Relaxed point defects in GeMgO3 (C2/m)

Each is one defect in a periodic cell, named by the atoms that it adds and removes. Nearby atoms may have rearranged, and its site needn't be the most stable one. Unless it was free, the lattice is the bulk crystal's, which may come from another functional.

O in place of one Ge atom (Ge15Mg16O49, charge -3, atomic moments summing to 0.9 μB), loosely relaxed in r2SCAN:
80
Lattice="7.5051 1.5138 -5.6739 -6.3177 7.5689 0.007 5.1302 7.5689 5.6598" pbc="T T T"
O 2.952 6.077 -5.12
Ge 6.082 1.521 -4.488
Ge 6.055 4.532 -4.487
O 7.065 3.032 -4.36
O 0.714 7.567 -4.252
Mg 2.765 4.56 -3.837
Mg 2.833 10.564 -3.801
Mg 2.792 7.592 -3.749
O 4.721 4.584 -3.361
O 4.787 1.515 -3.307
O 4.898 7.543 -3.254
O 2.784 9.107 -2.528
O 2.627 3.004 -2.43
O 2.683 6.023 -2.392
O 8.996 7.575 -2.426
O 2.735 12.08 -2.373
Mg 4.62 3.035 -1.848
Mg 4.756 6.005 -1.83
Mg -1.61 7.561 -1.825
Mg 4.595 9.068 -1.831
O 0.15 10.956 -1.83
Mg 4.696 12.103 -1.84
O 0.267 7.339 -1.511
O 6.782 9.042 -1.487
O 6.8 12.115 -1.501
O 0.476 4.509 -1.396
O 6.817 5.996 -1.431
Ge 1.413 6.141 -1.154
Ge 7.728 7.472 -1.184
Ge 7.713 10.558 -1.183
Ge 1.442 3.033 -1.119
Ge 1.504 11.697 -1.125
O -1.984 9.081 -0.551
O 1.744 9.617 -0.606
O 4.286 4.543 -0.514
O -2.013 6.035 -0.5
O 4.5 7.536 -0.538
O 10.763 9.075 -0.516
O 4.58 10.61 -0.53
O 4.504 13.616 -0.531
O 1.891 6.041 0.536
O -4.441 7.547 0.514
O 8.182 7.588 0.496
O 8.102 10.611 0.501
O 1.899 12.092 0.546
O 1.878 2.995 0.556
O 2.269 9.204 0.659
Ge 4.867 4.531 1.105
Ge -1.431 6.054 1.128
Ge 4.865 7.556 1.138
Ge -1.412 9.084 1.076
Ge 4.853 10.589 1.168
Ge 4.869 13.63 1.162
O -0.419 10.601 1.345
O -0.454 4.534 1.416
O 5.845 6.038 1.427
O -0.427 7.575 1.369
O 5.83 9.071 1.453
O 5.824 12.111 1.47
Mg 1.635 4.521 1.847
Mg 1.659 7.568 1.767
Mg 7.939 9.08 1.783
Mg 1.629 13.624 1.76
Mg 1.67 10.65 1.888
O 3.689 4.537 2.417
O 3.666 7.567 2.43
O -2.562 9.11 2.396
O 3.594 13.595 2.366
O 3.696 10.616 2.494
O 1.468 9.079 3.248
O 1.464 15.13 3.215
O 1.475 12.131 3.276
Mg 3.477 6.055 3.857
Mg 3.495 9.084 3.89
Mg 3.536 12.136 3.881
O 5.604 9.075 4.219
O -0.727 13.634 4.197
Ge 0.238 12.122 4.527
Ge 0.27 15.137 4.508
O 3.237 10.609 5.158

Mg in place of one O atom (Ge16Mg17O47, charge +2), loosely relaxed in r2SCAN:
80
Lattice="7.5051 1.5138 -5.6739 -6.3177 7.5689 0.007 5.1302 7.5689 5.6598" pbc="T T T"
O 3.126 6.04 -5.151
Ge 6.066 1.533 -4.586
Ge 6.029 4.543 -4.572
O 0.724 7.59 -4.251
O 7.028 3.042 -4.243
Mg 2.772 10.717 -3.952
Mg 2.836 4.555 -3.862
Mg 2.76 7.503 -3.9
O 4.843 1.508 -3.318
O 4.838 4.566 -3.273
O 4.71 10.586 -3.267
O 4.711 7.598 -3.225
O 2.621 12.093 -2.46
O 2.684 3.114 -2.427
O 8.988 7.591 -2.42
O 2.629 6.157 -2.322
Mg 4.724 6.042 -1.854
Mg -1.683 7.577 -1.868
Mg 4.687 3.06 -1.833
Mg 4.925 9.122 -1.849
Mg 4.634 12.12 -1.833
O 6.917 9.128 -1.555
O 0.406 4.528 -1.467
O 6.805 6.024 -1.51
O 0.32 7.573 -1.437
Ge 1.529 9.07 -1.354
O 0.408 10.578 -1.386
O 6.813 12.102 -1.441
Ge 1.456 3.051 -1.182
Ge 1.265 6.077 -1.196
Ge 7.728 7.538 -1.191
Ge 7.872 10.65 -1.16
Ge 1.421 12.055 -1.171
O -2.068 6.028 -0.615
O -2.11 9.101 -0.607
O 10.773 9.069 -0.608
O 4.464 10.55 -0.565
O 4.382 13.669 -0.565
O 4.421 4.604 -0.521
O 4.827 7.595 -0.455
O 1.867 3.13 0.493
O 1.786 6.163 0.516
Mg 3.161 7.547 0.471
O 1.804 8.924 0.478
O 8.331 10.619 0.495
O 1.96 12.055 0.473
O -4.466 7.579 0.604
O 7.689 7.56 0.583
Ge 4.88 4.494 1.144
Ge -1.683 6.012 1.066
Ge -1.654 9.094 1.056
Ge 4.906 10.641 1.112
Ge 4.871 13.656 1.095
Ge 5.63 7.566 1.178
O -0.758 7.546 1.341
O -0.571 4.603 1.372
O -0.548 10.494 1.394
O 5.867 12.166 1.381
O 6.032 5.83 1.494
O 6.046 9.299 1.477
Mg 1.648 10.533 1.735
Mg 1.609 4.575 1.815
Mg 8.033 9.187 1.846
Mg 1.712 13.492 1.838
Mg 1.062 7.586 1.936
O 4.074 7.551 2.216
O 3.665 10.578 2.346
O 3.635 4.546 2.387
O 3.651 13.632 2.365
O 1.532 9.059 3.19
O 1.494 12.016 3.223
O 1.403 15.13 3.186
Mg 3.584 9.054 3.739
Mg 3.586 6.069 3.762
Mg 3.468 12.061 3.798
O 5.644 9.084 4.257
O -0.674 13.615 4.277
Ge 0.3 12.099 4.504
Ge 0.291 15.136 4.558
O 3.266 10.545 5.082

Mg in place of one O atom (Ge16Mg17O47, charge +4), loosely relaxed in r2SCAN:
80
Lattice="7.5051 1.5138 -5.6739 -6.3177 7.5689 0.007 5.1302 7.5689 5.6598" pbc="T T T"
O 2.98 6.185 -5.153
Ge 6.136 1.527 -4.485
Ge 6.153 4.563 -4.487
O 7.131 3.034 -4.22
O 0.787 7.585 -4.126
Mg 2.858 4.498 -3.874
Mg 2.774 7.405 -3.615
Mg 2.767 10.769 -3.637
O 4.808 7.612 -3.388
O 4.952 1.501 -3.172
O 4.924 4.486 -3.241
O 2.719 9.11 -2.515
O 2.659 2.951 -2.416
O 2.763 5.887 -2.394
O 8.954 7.558 -2.401
O 2.662 12.177 -2.302
Mg 4.775 5.969 -1.875
Mg -1.059 7.585 -1.866
Mg 4.769 9.108 -1.911
Mg 4.655 2.99 -1.791
Mg 4.698 12.112 -1.735
O 6.781 9.081 -1.476
O 6.762 6.032 -1.393
O 6.768 12.153 -1.443
O 0.61 10.455 -1.25
Ge 1.423 2.955 -1.161
O 0.577 4.605 -1.227
O 0.795 7.528 -1.223
Ge 7.727 7.558 -1.13
Ge 7.704 10.629 -1.138
Ge 1.424 12.099 -1.054
Ge 1.729 5.974 -1
Ge 1.755 9.064 -1.039
Mg -3.538 7.465 -0.799
O 4.231 7.551 -0.841
O -1.979 6.218 -0.551
O -1.859 3.148 -0.453
O 4.486 4.496 -0.494
O -2.07 8.9 -0.515
O 4.454 10.546 -0.51
O 10.696 9.117 -0.444
O 4.497 13.593 -0.428
O 1.873 2.94 0.533
O 8.283 7.563 0.49
O 8.162 10.588 0.517
O 2.366 8.915 0.644
O 1.865 12.091 0.608
O 2.353 6.183 0.669
Ge 4.057 7.561 0.854
Ge -1.404 6.073 1.12
Ge -1.461 9.115 1.142
Ge 4.854 4.57 1.199
Ge 4.822 10.553 1.189
Ge 4.996 13.581 1.213
O -0.395 4.616 1.434
O 5.51 6.288 1.409
O -0.44 7.607 1.369
O 5.506 8.839 1.401
O -0.454 10.582 1.402
O 5.879 12.022 1.507
Mg 8.155 9.078 1.753
Mg 1.839 13.647 1.784
Mg 1.716 4.54 1.887
Mg 1.659 10.633 1.924
Mg 1.472 7.583 2.019
O -2.704 9.083 2.372
O 3.683 4.509 2.505
O 3.649 10.643 2.499
O 3.776 13.663 2.491
O 3.757 7.579 2.667
Ge 5.71 7.608 2.972
O 7.516 7.593 2.989
O 1.443 9.125 3.283
O 1.445 12.219 3.271
Mg 3.506 12.16 3.873
Mg 3.382 6.021 4.02
Mg 3.385 9.176 4.006
O 5.552 9.025 4.209
O -0.719 13.796 4.263
Ge 0.174 12.205 4.492

Mg in place of one O atom (Ge16Mg17O47, charge -2), loosely relaxed in r2SCAN:
80
Lattice="7.5051 1.5138 -5.6739 -6.3177 7.5689 0.007 5.1302 7.5689 5.6598" pbc="T T T"
O 3.053 6.024 -5.148
Ge 6.052 1.472 -4.529
Ge 6.018 4.426 -4.519
O 7.057 2.951 -4.261
O 0.831 7.652 -4.31
Mg 2.889 7.548 -3.851
Mg 2.909 10.621 -3.872
Mg 2.881 4.485 -3.849
O 4.775 1.515 -3.32
O 4.823 4.453 -3.228
O 4.784 7.503 -3.196
O 4.807 10.723 -3.169
O 2.736 5.97 -2.461
O 2.739 9.16 -2.454
O 2.702 2.931 -2.398
O 2.694 12.207 -2.398
Mg -1.766 7.62 -1.867
Mg 4.601 6.051 -1.795
Mg 4.676 9.103 -1.85
Mg 4.678 3.006 -1.74
Ge 1.093 5.936 -1.746
O 0.352 8.002 -1.72
Mg 4.635 12.145 -1.722
O 0.347 4.188 -1.453
O 6.765 9.129 -1.475
O 0.474 10.771 -1.482
O 6.74 6.135 -1.447
O 6.774 12.079 -1.447
Ge 1.469 9.274 -1.27
Ge 7.744 7.625 -1.221
Ge 7.789 10.601 -1.186
Ge 1.452 12.238 -1.167
Ge 1.474 2.9 -1.139
O 4.403 4.578 -0.5
O 4.429 7.607 -0.497
O 10.717 9.077 -0.546
O 4.348 10.555 -0.5
O -1.54 6.167 -0.384
O -1.746 9.077 -0.409
O 4.59 13.594 -0.301
Mg -0.048 7.509 0.062
O 1.465 6.196 0.208
O 1.983 2.997 0.512
O -4.375 7.542 0.515
O 8.139 7.584 0.466
O 1.648 9.026 0.473
O 8.221 10.57 0.482
O 1.889 12.127 0.504
Ge 4.945 7.593 1.148
Ge 4.843 4.612 1.17
Ge 4.843 10.58 1.158
O 5.888 6.095 1.433
Ge -1.276 9.112 1.402
O 5.879 9.101 1.45
O 5.939 11.955 1.419
O -0.428 4.263 1.49
Ge -1.184 5.996 1.533
O -0.433 10.816 1.53
Ge 5.048 13.602 1.45
Mg 1.592 4.579 1.655
Mg 1.858 7.526 1.831
Mg 7.951 9.081 1.778
Mg 1.599 10.616 1.798
Mg 1.645 13.619 1.783
O 3.582 4.647 2.404
O 3.722 7.562 2.422
O 3.588 10.553 2.387
O 3.539 13.625 2.42
O 1.528 6.069 3.248
O 1.499 9.052 3.216
O 1.428 15.114 3.234
O 1.49 12.12 3.297
Mg 3.503 9.086 3.861
Mg 3.49 5.99 3.97
Mg 3.472 12.136 3.969
O 5.577 8.976 4.248
O -0.741 13.573 4.209
Ge 0.232 12.072 4.524
Ge 0.237 15.063 4.533
O 3.113 10.542 5.159

Mg in place of one O atom (Ge16Mg17O47, charge -4), loosely relaxed in r2SCAN:
80
Lattice="7.5051 1.5138 -5.6739 -6.3177 7.5689 0.007 5.1302 7.5689 5.6598" pbc="T T T"
O 3.138 6.111 -5.117
Ge 5.94 4.83 -4.522
Ge 0.401 9.2 -4.519
O 7.115 3.604 -4.164
O 0.791 7.193 -4.059
Mg 2.818 4.543 -3.816
Mg 2.714 10.683 -3.756
Mg 2.772 7.494 -3.672
O 5.157 1.612 -3.401
O 4.757 4.649 -3.219
O 4.759 10.622 -3.186
O 4.787 7.521 -2.979
O 2.723 3.018 -2.418
O 8.916 7.555 -2.397
O 2.654 12.162 -2.376
O 2.672 6.02 -2.288
Mg -1.277 7.56 -2.258
O 2.703 9.094 -2.322
Mg 4.748 3.023 -1.933
Mg 4.663 12.102 -1.829
Mg 4.647 6.06 -1.621
Mg 4.656 9.012 -1.626
O 6.746 6 -1.467
O 0.47 4.567 -1.425
O 0.522 7.602 -1.37
O 6.741 9.095 -1.43
O 0.474 10.601 -1.4
O 6.762 12.042 -1.379
Ge 1.462 3.04 -1.174
Ge 7.649 7.546 -1.182
Ge 1.406 6.051 -1.079
Ge 1.455 9.116 -1.088
Ge 7.752 10.568 -1.123
Ge 1.439 12.112 -1.119
O -1.74 6.155 -0.748
Mg -3.163 7.545 -0.596
O -1.827 9.051 -0.623
O 4.273 13.547 -0.551
O 4.417 4.431 -0.536
O 10.981 9.097 -0.466
O 4.366 10.608 -0.502
O 4.66 7.532 -0.187
O 1.975 3.004 0.496
O 8.132 7.534 0.468
O 8.287 10.628 0.513
O 1.875 12.049 0.541
O 1.9 6.039 0.566
O 1.912 9.1 0.566
Ge 4.89 13.484 1.06
Ge 4.812 4.418 1.155
Ge -1.732 6.378 1.15
Ge -1.553 8.917 1.159
Ge 4.849 10.524 1.17
O -0.645 4.866 1.375
O 5.937 5.763 1.408
O 6.01 9.222 1.385
O 5.881 11.999 1.396
O -0.321 7.627 1.53
O -0.56 10.456 1.45
Ge 5.138 7.51 1.577
Mg 8.193 9.09 1.747
Mg 1.521 4.546 1.807
Mg 1.672 7.565 1.834
Mg 1.658 13.59 1.808
Mg 1.565 10.577 1.855
O 3.638 13.46 2.289
O 3.543 4.497 2.374
O 3.579 10.582 2.389
O 3.545 7.558 2.468
O 1.791 15.176 3.093
O 1.462 9.079 3.292
O 1.449 12.081 3.277
Mg 3.482 12.101 3.807
Mg 3.386 6.043 3.908
Ge 6.132 7.56 3.886
Mg 3.413 9.119 3.942
O 5.384 9.419 4.104
O -0.986 13.251 4.181
Ge 0.226 12.07 4.551
O 3.067 10.715 5.149

Mg in place of one O atom (Ge16Mg17O47, charge +3, atomic moments summing to 0.7 μB), loosely relaxed in r2SCAN:
80
Lattice="7.5051 1.5138 -5.6739 -6.3177 7.5689 0.007 5.1302 7.5689 5.6598" pbc="T T T"
O 3.141 6.014 -5.175
Ge 6.062 1.534 -4.585
Ge 6.031 4.543 -4.568
O 7.033 3.038 -4.229
O 0.73 7.594 -4.234
Mg 2.781 7.475 -3.969
Mg 2.785 10.746 -4.012
Mg 2.836 4.548 -3.882
O 4.846 1.513 -3.307
O 4.834 4.578 -3.274
O 4.701 10.574 -3.271
O 4.711 7.61 -3.233
O 2.624 12.062 -2.472
O 2.667 3.122 -2.443
O 9.011 7.566 -2.41
O 2.626 6.223 -2.318
Mg 4.738 6.054 -1.856
Mg -1.737 7.571 -1.883
Mg 4.993 9.118 -1.851
Mg 4.632 3.079 -1.849
Mg 4.644 12.11 -1.834
O 6.962 9.122 -1.569
O 0.403 4.538 -1.481
O 6.822 6.031 -1.508
O 6.816 12.087 -1.452
O 0.291 7.558 -1.434
O 0.381 10.613 -1.401
Ge 1.44 3.05 -1.201
Ge 1.284 6.055 -1.188
Ge 7.759 7.536 -1.174
Ge 1.271 9.071 -1.176
Ge 7.895 10.653 -1.154
Ge 1.452 12.088 -1.171
O -2.054 6.033 -0.615
O -2.076 9.107 -0.612
O 10.773 9.062 -0.606
O 4.435 10.524 -0.577
O 4.373 13.659 -0.563
O 4.426 4.611 -0.53
O 4.827 7.6 -0.458
O 1.883 3.157 0.464
O 1.777 6.185 0.52
Mg 3.176 7.536 0.493
O 1.803 8.928 0.516
O 8.354 10.614 0.497
O 1.959 12.035 0.474
O -4.467 7.583 0.596
O 7.704 7.557 0.592
Ge 4.884 4.495 1.137
Ge -1.668 6.013 1.065
Ge -1.656 9.094 1.062
Ge 4.899 10.639 1.1
Ge 4.871 13.656 1.096
Ge 5.637 7.565 1.179
O -0.742 7.552 1.333
O -0.561 4.603 1.378
O -0.538 10.49 1.38
O 5.866 12.162 1.365
O 6.037 5.829 1.488
O 6.047 9.302 1.461
Mg 1.617 4.573 1.811
Mg 8.031 9.187 1.84
Mg 1.649 10.558 1.787
Mg 1.713 13.493 1.836
Mg 1.052 7.556 2.003
O 4.082 7.551 2.221
O 3.667 10.577 2.343
O 3.64 4.534 2.38
O 3.651 13.635 2.366
O 1.549 9.061 3.19
O 1.496 12.024 3.223
O 1.386 15.132 3.182
Mg 3.589 9.053 3.746
Mg 3.592 6.059 3.764
Mg 3.466 12.063 3.799
O 5.635 9.083 4.257
O -0.684 13.606 4.282
Ge 0.29 12.091 4.491
Ge 0.272 15.13 4.551
O 3.283 10.545 5.083

Mg in place of one O atom (Ge16Mg17O47, charge -1, atomic moments summing to 0.8 μB), loosely relaxed in r2SCAN:
80
Lattice="7.5051 1.5138 -5.6739 -6.3177 7.5689 0.007 5.1302 7.5689 5.6598" pbc="T T T"
O 3.065 6.018 -5.155
Ge 6.055 1.451 -4.528
Ge 6.018 4.421 -4.5
O 7.052 2.929 -4.253
O 0.756 7.535 -4.31
Mg 2.865 7.532 -3.86
Mg 2.889 10.609 -3.892
Mg 2.857 4.5 -3.842
O 4.809 1.492 -3.287
O 4.81 4.451 -3.222
O 4.76 7.481 -3.2
O 4.788 10.705 -3.202
O 2.669 5.984 -2.451
O 2.728 9.146 -2.467
O 2.707 2.929 -2.397
O 2.67 12.174 -2.426
Mg -1.738 7.59 -1.861
Mg 4.673 9.097 -1.858
Mg 4.606 6.049 -1.807
Mg 4.624 12.129 -1.815
Mg 4.685 2.994 -1.723
O 0.45 7.837 -1.706
O 0.394 4.243 -1.5
O 6.768 9.105 -1.452
O 0.473 10.745 -1.475
Ge 1.207 5.951 -1.442
O 6.753 6.128 -1.426
O 6.767 12.089 -1.446
Ge 1.465 9.244 -1.278
Ge 1.465 2.891 -1.153
Ge 7.763 7.612 -1.185
Ge 7.769 10.597 -1.178
Ge 1.458 12.219 -1.164
O 4.377 4.583 -0.518
O 4.397 7.613 -0.502
O 10.736 9.057 -0.544
O 4.391 10.584 -0.509
O 4.433 13.61 -0.508
O -1.536 6.15 -0.402
O -1.606 9.035 -0.382
Mg -0.094 7.572 0.11
O 1.52 6.201 0.366
O 1.958 3.004 0.499
O -4.425 7.524 0.512
O 8.182 7.58 0.497
O 1.616 9.015 0.47
O 8.186 10.583 0.498
O 1.928 12.133 0.503
Ge 4.84 4.649 1.146
Ge 4.935 7.631 1.138
Ge 4.853 10.614 1.157
Ge 4.883 13.604 1.17
O 5.882 6.133 1.421
O 5.886 9.137 1.442
O 5.865 12.093 1.419
O -0.438 4.275 1.499
Ge -1.219 5.993 1.515
Ge -1.219 9.152 1.482
O -0.421 10.873 1.532
Mg 1.584 4.557 1.72
Mg 7.969 9.082 1.791
Mg 1.608 10.625 1.799
Mg 1.645 13.615 1.802
Mg 1.839 7.566 1.891
O 3.574 4.648 2.37
O 3.722 7.589 2.424
O 3.605 10.564 2.391
O 3.633 13.614 2.411
O 1.508 6.082 3.25
O 1.508 9.078 3.247
O 1.452 15.105 3.247
O 1.521 12.134 3.292
Mg 3.497 6.033 3.871
Mg 3.507 9.092 3.875
Mg 3.498 12.127 3.97
O 5.575 8.972 4.226
O -0.743 13.555 4.201
Ge 0.258 12.067 4.512
Ge 0.229 15.053 4.518
O 3.154 10.543 5.166

Mg in place of one O atom (Ge16Mg17O47, charge -3, atomic moments summing to 0.7 μB), loosely relaxed in r2SCAN:
80
Lattice="7.5051 1.5138 -5.6739 -6.3177 7.5689 0.007 5.1302 7.5689 5.6598" pbc="T T T"
O 3.139 6.097 -5.119
Ge 6.469 1.606 -4.545
Ge 5.995 4.753 -4.521
O 7.112 3.385 -4.226
O 0.82 7.371 -4.182
Mg 2.852 4.533 -3.823
Mg 2.786 10.705 -3.751
Mg 2.846 7.473 -3.684
O 5.061 1.583 -3.37
O 4.815 4.604 -3.214
O 4.787 10.624 -3.16
O 4.823 7.499 -2.969
O 2.714 3.022 -2.407
O 8.922 7.559 -2.394
O 2.671 9.098 -2.411
O 2.637 12.162 -2.389
O 2.684 6.017 -2.314
Mg -1.338 7.57 -2.149
Mg 4.719 3.021 -1.886
Mg 4.674 12.115 -1.812
Mg 4.671 6.052 -1.607
Mg 4.673 9.024 -1.634
O 0.47 4.585 -1.43
O 6.757 6.01 -1.445
O 0.532 7.593 -1.423
O 6.758 9.096 -1.425
O 0.472 10.604 -1.422
O 6.775 12.04 -1.379
Ge 1.443 3.053 -1.173
Ge 7.67 7.551 -1.163
Ge 1.43 6.054 -1.088
Ge 1.458 9.115 -1.126
Ge 7.769 10.567 -1.123
Ge 1.439 12.115 -1.111
O -1.769 6.135 -0.701
O -1.836 9.022 -0.612
O 4.404 4.433 -0.519
Mg -3.213 7.529 -0.511
O 10.883 9.094 -0.503
O 4.358 10.621 -0.507
O 4.274 13.573 -0.537
O 4.657 7.544 -0.199
O 1.932 3.018 0.505
O 8.125 7.542 0.5
O 1.914 9.099 0.529
O 8.296 10.614 0.519
O 1.884 12.057 0.546
O 1.915 6.049 0.556
Ge 4.915 13.558 1.065
Ge 4.823 4.413 1.166
Ge -1.692 6.327 1.173
Ge -1.541 8.899 1.174
Ge 4.852 10.579 1.161
O -0.598 4.788 1.386
O 5.932 5.773 1.417
O 5.988 9.255 1.395
O -0.55 10.444 1.439
O 5.891 12.066 1.396
O -0.308 7.593 1.514
Ge 5.133 7.525 1.557
Mg 1.542 4.566 1.812
Mg 1.68 7.573 1.824
Mg 8.097 9.091 1.778
Mg 1.57 10.577 1.84
Mg 1.668 13.589 1.819
O 3.686 13.536 2.319
O 3.55 4.489 2.382
O 3.583 10.617 2.381
O 3.552 7.565 2.458
O 1.731 15.16 3.156
O 1.465 9.087 3.274
O 1.468 12.085 3.279
Mg 3.494 12.104 3.816
Mg 3.393 6.028 3.865
Ge 6.124 7.565 3.886
Mg 3.414 9.132 3.891
O 5.376 9.424 4.101
O -0.975 13.256 4.179
Ge 0.234 12.066 4.544
O 3.101 10.689 5.158

Mg in place of one Ge atom (Ge15Mg17O48, charge -2), relaxed in r2SCAN:
80
Lattice="7.5051 1.5138 -5.6739 -6.3177 7.5689 0.007 5.1302 7.5689 5.6598" pbc="T T T"
O 3.033 6.065 -5.129
Ge 6.088 1.515 -4.507
Ge 6.062 4.538 -4.521
O 7.049 3.036 -4.268
O 0.728 7.561 -4.254
Mg 2.81 4.552 -3.825
Mg 2.826 7.604 -3.802
Mg 2.845 10.558 -3.808
O 4.843 1.513 -3.267
O 4.821 4.548 -3.279
O 4.87 7.533 -3.257
O 2.726 9.087 -2.526
O 2.677 3.011 -2.402
O 2.668 6.021 -2.403
O 8.982 7.588 -2.421
O 2.683 12.147 -2.407
Mg 4.725 3.042 -1.813
Mg 4.671 6.051 -1.825
Mg -1.596 7.551 -1.807
Mg 4.579 9.086 -1.849
Mg 4.676 12.116 -1.835
O 6.779 6.08 -1.455
O 0.373 7.43 -1.476
O 0.378 10.73 -1.483
O 0.468 4.503 -1.424
O 6.759 9.09 -1.445
O 6.781 12.127 -1.438
Ge 7.741 7.579 -1.17
Mg 1.41 9.081 -1.164
Ge 1.416 12.09 -1.164
Ge 1.457 3.021 -1.131
Ge 1.413 6.073 -1.149
Ge 7.731 10.598 -1.14
O 4.384 4.555 -0.52
O -1.936 6.026 -0.518
O 4.482 7.561 -0.54
O -1.872 9.081 -0.527
O 10.777 9.084 -0.524
O 4.506 10.616 -0.539
O 4.465 13.629 -0.533
O 1.875 2.999 0.545
O 1.886 6.016 0.529
O -4.426 7.563 0.493
O 8.184 7.592 0.507
O 8.144 10.607 0.541
O 1.898 12.148 0.512
O 1.936 9.083 0.627
Ge 4.87 4.551 1.137
Ge -1.441 6.047 1.139
Ge 4.854 7.576 1.139
Ge -1.388 9.09 1.134
Ge 4.86 10.595 1.145
Ge 4.876 13.624 1.147
O -0.456 4.531 1.421
O 5.849 6.063 1.422
O -0.461 7.548 1.434
O 5.839 9.083 1.44
O -0.453 10.628 1.436
O 5.844 12.112 1.445
Mg 1.643 4.535 1.824
Mg 1.662 7.596 1.775
Mg 7.961 9.085 1.817
Mg 1.666 10.573 1.77
Mg 1.637 13.625 1.795
O 3.663 4.556 2.418
O 3.685 7.552 2.45
O -2.6 9.115 2.406
O 3.679 10.614 2.445
O 3.633 13.612 2.389
O 1.479 12.111 3.248
O 1.483 15.134 3.227
O 1.475 9.086 3.311
Mg 3.481 9.083 3.849
Mg 3.504 12.11 3.844
Mg 3.487 6.058 3.851
O 5.601 9.081 4.21
O -0.715 13.621 4.209
Ge 0.267 12.115 4.521
Ge 0.262 15.137 4.494
O 3.243 10.597 5.14

Mg in place of one Ge atom (Ge15Mg17O48, charge -1, atomic moments summing to 0.8 μB), loosely relaxed in r2SCAN:
80
Lattice="7.5051 1.5138 -5.6739 -6.3177 7.5689 0.007 5.1302 7.5689 5.6598" pbc="T T T"
O 3.035 6.067 -5.126
Ge 6.083 1.518 -4.522
Ge 6.065 4.542 -4.523
O 7.048 3.036 -4.265
O 0.732 7.571 -4.245
Mg 2.827 4.554 -3.829
Mg 2.845 7.603 -3.816
Mg 2.839 10.563 -3.817
O 4.855 1.514 -3.265
O 4.829 4.559 -3.278
O 4.894 7.548 -3.251
O 2.747 9.086 -2.529
O 2.681 3.015 -2.409
O 2.671 6.029 -2.402
O 8.989 7.566 -2.406
O 2.675 12.147 -2.4
Mg 4.602 9.087 -1.855
Mg 4.711 3.052 -1.821
Mg 4.667 6.064 -1.818
Mg -1.607 7.544 -1.81
Mg 4.665 12.111 -1.815
O 0.367 7.416 -1.453
O 0.367 10.739 -1.461
O 0.47 4.491 -1.426
O 6.769 6.093 -1.436
O 6.772 9.092 -1.446
O 6.782 12.122 -1.445
Mg 1.337 9.077 -1.32
Ge 1.414 6.053 -1.152
Ge 7.749 7.578 -1.155
Ge 7.743 10.602 -1.151
Ge 1.407 12.106 -1.162
Ge 1.466 3.013 -1.134
O 4.387 4.562 -0.517
O -1.927 6.028 -0.511
O 4.417 7.589 -0.51
O -1.879 9.083 -0.536
O 10.772 9.081 -0.539
O 4.447 10.59 -0.51
O 4.475 13.626 -0.525
O 1.893 2.997 0.541
O 1.876 6.031 0.533
O -4.409 7.567 0.494
O 8.198 7.59 0.515
O 8.164 10.608 0.527
O 1.884 12.13 0.519
O 1.812 9.083 0.587
Ge 4.881 4.539 1.135
Ge -1.421 6.05 1.14
Ge 4.895 7.564 1.147
Ge -1.442 9.088 1.133
Ge 4.902 10.601 1.156
Ge 4.887 13.631 1.155
O -0.444 4.532 1.422
O 5.865 6.052 1.426
O -0.445 7.581 1.424
O 5.866 9.08 1.443
O -0.44 10.595 1.421
O 5.861 12.115 1.448
Mg 1.653 4.523 1.819
Mg 1.639 7.518 1.848
Mg 7.982 9.089 1.817
Mg 1.64 10.649 1.847
Mg 1.653 13.631 1.8
O 3.679 4.547 2.419
O 3.66 7.578 2.406
O -2.617 9.12 2.425
O 3.655 10.58 2.403
O 3.643 13.599 2.394
O 1.49 15.134 3.225
O 1.472 9.084 3.267
O 1.478 12.124 3.267
Mg 3.5 6.052 3.851
Mg 3.493 9.082 3.854
Mg 3.509 12.107 3.851
O 5.606 9.078 4.207
O -0.717 13.63 4.207
Ge 0.253 12.122 4.531
Ge 0.274 15.138 4.496
O 3.246 10.593 5.135

Ge in place of one O atom (Ge17Mg16O47, charge +2), loosely relaxed in r2SCAN:
80
Lattice="7.5051 1.5138 -5.6739 -6.3177 7.5689 0.007 5.1302 7.5689 5.6598" pbc="T T T"
O 3.013 6.2 -5.139
Ge 6.056 1.518 -4.545
Ge 6.051 4.517 -4.536
O 7.069 3.014 -4.268
O 0.758 7.607 -4.214
Mg 2.829 4.547 -3.863
Mg 2.771 7.472 -3.621
Mg 2.757 10.694 -3.631
O 4.86 1.544 -3.251
O 4.845 4.538 -3.261
O 4.885 7.512 -3.146
O 4.882 10.645 -3.147
O 2.639 3.004 -2.408
O 2.652 5.981 -2.364
O 2.642 9.082 -2.409
O 2.64 12.161 -2.356
Mg -1.575 7.571 -1.972
Mg 4.627 3.027 -1.848
Mg 4.677 6.011 -1.757
Mg 4.683 12.145 -1.752
Mg 4.689 9.089 -1.75
O 6.751 6.059 -1.456
O 0.411 4.542 -1.385
O 0.448 7.549 -1.415
O 6.779 9.095 -1.445
O 0.426 10.566 -1.446
O 6.789 12.131 -1.437
Ge 1.389 3.009 -1.168
Ge 7.758 7.569 -1.201
Ge 7.758 10.61 -1.163
Ge 1.427 6.026 -1.108
Ge 1.426 9.076 -1.121
Ge 1.379 12.11 -1.13
O 4.424 4.472 -0.519
O 4.358 7.556 -0.529
O 10.744 9.097 -0.547
O 4.417 10.615 -0.504
O 4.477 13.657 -0.504
O -2.102 6.224 -0.37
O -2.094 8.905 -0.372
Ge -3.43 7.569 0.252
O 8.273 7.569 0.435
O 1.832 2.891 0.517
O 1.878 6.028 0.548
O 1.855 9.075 0.541
O 8.226 10.645 0.498
O 1.85 12.078 0.522
Ge 4.849 7.575 1.123
Ge 4.864 4.551 1.151
Ge 4.873 10.601 1.16
Ge 4.932 13.625 1.153
Ge -1.382 6.028 1.292
Ge -1.381 9.097 1.293
O -0.439 4.518 1.383
O 5.845 6.062 1.372
O 5.852 9.078 1.381
O -0.439 10.601 1.401
O 5.881 12.104 1.45
O -0.426 7.56 1.462
Mg 7.969 9.103 1.692
Mg 1.672 13.617 1.711
Mg 1.665 4.513 1.812
Mg 1.677 7.56 1.825
Mg 1.654 10.601 1.829
O 3.645 4.515 2.409
O 3.66 7.572 2.416
O 3.645 10.61 2.414
O 3.705 13.607 2.424
O 1.494 15.146 2.963
O 1.456 6.043 3.2
O 1.456 9.089 3.232
O 1.477 12.155 3.263
Mg 3.445 6.058 3.836
Mg 3.443 9.097 3.833
Mg 3.457 12.098 3.818
Ge 6.497 7.578 4.133
O 5.508 9.111 4.1
O -0.796 13.609 4.101
Ge 0.226 12.145 4.502
O 3.22 10.629 5.136
